Relaxed surfaces of Bi2Se3 (Fddd)

Miller indices refer to the conventional cell with roughly a = 11.8 Å, b = 8.3 Å, c = 25.0 Å. A slab's termination, or an adsorbate's site, needn't be the most stable one. Unless it was free, the lattice is the bulk crystal's, which may come from another functional.

A (100) slab (16 Bi and 24 Se atoms), relaxed in r2SCAN+rVV10:
40
Lattice="8.3532 0 0 -4.1766 12.5312 0 0 0 23.2978" pbc="T T F"
Se 0.959 7.291 7.211
Se 5.257 7.334 7.224
Se -3.168 11.463 7.224
Se 1.129 11.506 7.211
Se 5.215 3.085 7.345
Se 1.05 3.181 7.345
Bi -1.156 9.193 7.287
Bi 3.244 9.604 7.287
Bi 7.41 1.064 7.391
Bi -1.145 5.202 7.391
Bi 5.155 2.99 10.038
Bi 1.11 3.275 10.038
Se -1.045 9.35 10.042
Se 3.133 9.446 10.042
Se 7.312 0.994 10.108
Se -1.048 5.272 10.108
Bi 1.094 7.382 10.066
Bi 0.995 11.415 10.066
Se 3.12 1.077 10.218
Se 3.145 5.189 10.218
Se 1.031 7.343 13.08
Se 1.057 11.454 13.08
Bi 3.182 1.116 13.232
Bi 3.083 5.149 13.232
Se 5.224 7.259 13.19
Se -3.136 11.537 13.19
Se 1.044 3.085 13.256
Se 5.221 3.181 13.256
Bi 3.067 9.256 13.26
Bi -0.978 9.541 13.26
Bi 5.321 7.33 15.907
Bi -3.233 11.467 15.907
Bi 0.932 2.928 16.011
Bi 5.333 3.338 16.011
Se -1.038 9.447 15.953
Se 3.127 9.35 15.953
Se 3.047 1.025 16.087
Se 7.345 1.068 16.074
Se -1.08 5.197 16.074
Se 3.217 5.241 16.087

A (111) slab (16 Bi and 24 Se atoms), relaxed in r2SCAN+rVV10:
40
Lattice="7.2047 0 0 -2.4212 12.9851 0 0 0 28.0805" pbc="T T F"
Se 5.266 6.424 7.319
Bi 6.391 4.244 8.318
Se -1.875 10.437 8.336
Se 1.778 12.409 8.88
Bi -0.829 7.969 9.299
Se 0.607 1.396 9.419
Se 4.252 3.468 9.9
Bi 3.054 10.182 9.925
Se 0.573 5.421 10.302
Bi -0.582 11.878 10.465
Bi 5.373 1.023 10.97
Se 4.311 7.499 11
Bi 1.679 2.815 11.529
Se 0.581 9.504 11.662
Se 4.081 11.441 12.085
Bi 5.452 4.949 12.177
Se 2.97 0.593 12.671
Se 6.668 2.582 13.224
Bi -1.649 8.988 13.173
Se 3.042 4.606 13.739
Se -0.621 6.595 14.342
Bi 4.07 2.213 14.908
Se 2.958 8.619 14.856
Se -0.549 10.608 15.409
Bi 4.174 6.252 15.903
Se 3.123 12.746 15.996
Se 1.84 1.697 16.419
Bi 0.742 8.386 16.551
Se 5.315 3.702 17.08
Bi 4.253 10.179 17.111
Bi 0.582 12.308 17.615
Se 1.848 5.78 17.778
Bi 6.572 1.019 18.156
Se 5.374 7.734 18.18
Se 1.814 9.805 18.662
Bi 3.25 3.232 18.781
Se -1.778 11.777 19.2
Se 4.296 0.764 19.744
Bi 3.235 6.957 19.762
Se 4.36 4.777 20.761

A (001) slab (8 Bi and 12 Se atoms), relaxed in r2SCAN+rVV10:
20
Lattice="7.2047 0 0 -2.3624 6.8064 0 0 0 24.8676" pbc="T T F"
Se 0.647 3.425 7.299
Se 3.014 6.784 7.299
Bi 3.012 1.702 7.386
Bi 1.831 5.105 9.111
Se 1.822 0.034 9.171
Se 4.201 3.369 9.171
Bi -0.591 1.702 9.319
Se 5.44 0.014 11.428
Se 0.584 3.389 11.428
Bi 3.012 1.702 11.515
Se 1.838 0.014 13.439
Bi -0.591 1.702 13.352
Se 4.186 3.389 13.439
Bi 3.012 1.702 15.549
Se 5.425 0.034 15.696
Se 0.599 3.369 15.696
Bi -1.772 5.105 15.757
Bi -0.591 1.702 17.481
Se 4.25 3.425 17.568
Se -0.589 6.784 17.568

A (311) slab (24 Bi and 36 Se atoms), relaxed in r2SCAN+rVV10:
60
Lattice="13.2089 0 0 3.9618 13.2575 0 0 0 25.2838" pbc="T T F"
Se 15.807 10.659 7.274
Se 6.526 9.542 7.873
Bi 13.334 9.529 7.956
Se 6.652 2.415 8.319
Se 10.495 8.283 8.414
Bi 3.91 8.402 8.543
Se 10.548 1.195 8.7
Bi 4.279 1.318 8.776
Se 14.39 7.252 8.788
Bi 7.856 7.291 9.074
Bi 7.959 0.223 9.303
Se 5.222 13.202 9.273
Bi 11.728 6.236 9.574
Se 9.114 12.169 9.617
Se 5.259 6.007 9.706
Bi 15.718 12.047 9.772
Bi 6.45 10.942 10.223
Se 9.236 4.841 10.275
Se 13.196 10.763 10.367
Se 13.229 3.53 10.725
Se 3.905 9.631 10.962
Bi 10.758 2.368 11.204
Se 3.921 2.383 11.296
Se 7.944 8.443 11.524
Bi 1.319 1.225 11.913
Se 7.902 1.195 11.856
Bi 5.334 7.178 12.127
Se 11.899 7.312 12.106
Bi 5.169 0.038 12.528
Se 11.847 0.059 12.474
Se 2.682 6.094 12.81
Bi 9.36 6.115 12.756
Se 6.592 12.098 13.177
Bi 13.158 12.232 13.157
Bi 13.21 4.927 13.371
Se 6.628 4.957 13.428
Se 10.547 10.967 13.76
Se 10.609 3.769 13.988
Bi 3.772 3.784 14.08
Se 14.587 9.779 14.322
Se 1.301 2.622 14.559
Se 5.295 8.647 14.917
Se 5.293 1.311 15.009
Bi 12.042 8.468 15.061
Bi 2.773 7.363 15.512
Se 9.27 0.145 15.578
Se 9.377 7.241 15.667
Bi 6.764 13.174 15.71
Bi 6.571 5.929 15.981
Se 13.269 6.208 16.01
Bi 10.636 12.119 16.21
Bi 10.251 4.834 16.508
Se 4.101 12.158 16.496
Se 3.982 4.957 16.584
Bi 14.581 11.008 16.741
Se 7.996 11.127 16.87
Se 7.878 3.737 16.965
Bi 5.157 9.881 17.328
Se 11.966 9.868 17.411
Se 2.685 8.75 18.01

A (110) slab (32 Bi and 48 Se atoms), relaxed in r2SCAN+rVV10:
80
Lattice="7.2047 0 0 0 25.0624 0 0 0 28.0629" pbc="T T F"
Se 0.496 1.056 7.275
Se 4.049 3.083 7.264
Se 4.12 7.175 7.323
Se 0.518 17.887 7.323
Se 0.447 21.98 7.264
Se 4.098 24.006 7.275
Bi 1.757 2.914 8.848
Bi 5.17 5.146 8.849
Bi 5.282 9.005 8.832
Bi 1.679 16.057 8.832
Bi 1.568 19.916 8.849
Bi 5.36 22.149 8.848
Bi 5.34 1.095 8.897
Bi 1.738 23.968 8.897
Se 6.658 7.365 10.459
Se 3.056 17.697 10.459
Se 2.79 1.159 10.617
Se 3.107 5.24 10.613
Se 3.158 9.394 10.569
Se 6.724 11.515 10.611
Se 3.122 13.548 10.611
Se 6.76 15.668 10.569
Se 6.709 19.823 10.613
Se 6.392 23.904 10.617
Se 6.515 3.025 10.753
Se 2.913 22.037 10.753
Bi 4.277 3.203 12.29
Bi 0.583 9.567 12.298
Bi 4.283 11.471 12.261
Bi 0.681 13.591 12.261
Bi 4.185 15.495 12.298
Bi 0.675 21.86 12.29
Bi 4.317 7.37 12.39
Bi 0.714 17.692 12.39
Se 1.912 7.341 13.983
Se 5.575 9.391 13.994
Se 1.881 11.462 13.963
Se 5.483 13.6 13.963
Se 1.972 15.671 13.994
Se 5.515 17.722 13.983
Se 5.383 1.069 14.1
Se 1.689 3.14 14.069
Se 5.351 5.19 14.08
Se 1.749 19.872 14.08
Se 5.291 21.922 14.069
Se 1.78 23.993 14.1
Bi 2.947 5.161 15.673
Bi 6.549 19.901 15.673
Bi 2.98 1.06 15.802
Bi 6.681 2.964 15.765
Bi 2.986 9.329 15.773
Bi 6.589 15.734 15.773
Bi 3.078 22.099 15.765
Bi 6.583 24.003 15.802
Se 0.748 9.506 17.31
Se 4.35 15.557 17.31
Se 4.157 7.292 17.45
Se 4.474 11.372 17.446
Se 0.872 13.69 17.446
Se 0.555 17.771 17.45
Se 0.539 1.017 17.451
Se 4.106 3.137 17.494
Se 0.504 21.925 17.494
Se 4.141 24.046 17.451
Se 0.605 5.166 17.604
Se 4.207 19.896 17.604
Bi 1.982 3.526 19.231
Bi 2.093 7.385 19.214
Bi 5.506 9.617 19.215
Bi 1.923 11.436 19.166
Bi 5.526 13.626 19.166
Bi 1.904 15.445 19.215
Bi 5.696 17.677 19.214
Bi 5.584 21.536 19.231
Se 3.143 5.356 20.74
Se 6.746 19.707 20.74
Se 3.214 9.449 20.799
Se 6.767 11.475 20.788
Se 3.165 13.587 20.788
Se 6.816 15.614 20.799

A (011) slab (24 Bi and 36 Se atoms), relaxed in r2SCAN+rVV10:
60
Lattice="11.7412 0 0 0 13.2089 0 0 0 28.9329" pbc="T T F"
Se 7.225 5.477 7.247
Se 4.516 12.081 7.247
Bi 7.216 3.094 8.446
Bi 4.525 9.699 8.446
Se 4.512 2.752 8.495
Se 7.229 9.356 8.495
Bi 4.542 0.143 9.632
Bi 7.199 6.747 9.632
Se 7.234 0.053 9.864
Se 4.508 6.658 9.864
Se 7.441 3.977 10.997
Se 4.301 10.581 10.997
Bi 4.417 3.903 11.185
Se 1.52 3.951 11.18
Bi 7.324 10.508 11.185
Se 10.221 10.555 11.18
Bi 7.23 1.279 12.426
Bi 4.511 7.884 12.426
Se 10.344 1.344 12.464
Se 1.398 7.948 12.464
Bi 1.414 1.538 12.559
Se 4.489 1.454 12.601
Se 7.252 8.058 12.601
Bi 10.327 8.143 12.559
Bi 1.503 5.364 13.706
Bi 10.239 11.969 13.706
Se 4.396 5.369 13.757
Se 7.345 11.973 13.757
Se 10.212 5.309 13.924
Se 1.53 11.913 13.924
Se 1.53 2.618 15.009
Se 10.212 9.222 15.009
Se 7.345 2.557 15.176
Bi 10.239 2.562 15.227
Bi 1.503 9.167 15.227
Se 4.396 9.162 15.176
Se 7.252 6.473 16.332
Se 4.489 13.077 16.332
Bi 10.327 6.388 16.373
Bi 1.414 12.993 16.373
Bi 7.23 0.043 16.507
Se 1.398 6.583 16.469
Bi 4.511 6.647 16.507
Se 10.344 13.187 16.469
Bi 7.324 4.023 17.748
Bi 4.417 10.628 17.748
Se 10.221 3.976 17.753
Se 1.52 10.58 17.753
Se 4.301 3.95 17.936
Se 7.441 10.554 17.936
Se 7.234 1.269 19.069
Se 4.508 7.873 19.069
Bi 4.542 1.179 19.301
Bi 7.199 7.784 19.301
Se 7.229 5.175 20.438
Se 4.512 11.779 20.438
Bi 4.525 4.832 20.487
Bi 7.216 11.437 20.487
Se 4.516 2.45 21.686
Se 7.225 9.054 21.686

A (101) slab (16 Bi and 24 Se atoms), relaxed in r2SCAN+rVV10:
40
Lattice="8.3532 0 0 0 13.8382 0 0 0 26.8236" pbc="T T F"
Bi 1.052 9.855 7.541
Se 3.15 11.461 8.142
Se 7.372 11.512 8.193
Bi 1.139 13.536 9.23
Se 7.417 1.544 9.84
Se 3.082 1.662 9.775
Se 1.122 8.437 9.787
Se 5.272 8.498 9.961
Bi 3.236 10.234 10.641
Bi 7.281 10.373 10.737
Bi 1.163 3.29 10.751
Bi 5.147 3.666 10.899
Se 3.17 5.328 11.612
Se 7.226 5.415 11.573
Se 5.259 12.194 11.608
Se 1.112 12.354 11.641
Bi 7.309 0.389 12.523
Bi 5.172 7.198 12.564
Se 1.075 2.219 13.291
Se 5.239 2.288 13.278
Se 3.101 9.129 13.533
Se 7.291 9.06 13.546
Bi 7.357 4.15 14.26
Bi 5.221 10.959 14.301
Se 1.007 6.019 15.212
Se 3.064 12.832 15.183
Se 7.27 12.992 15.215
Se 5.304 5.933 15.251
Bi 7.383 7.681 15.925
Bi 5.249 0.975 16.087
Bi 3.014 8.057 16.072
Bi 0.941 1.113 16.183
Se 7.257 2.85 16.862
Se 3.054 2.911 17.037
Se 1.095 9.685 17.049
Se 5.112 9.803 16.984
Bi 3.037 11.649 17.594
Se 5.158 13.674 18.63
Se 1.026 13.725 18.682
Bi 3.125 1.493 19.283
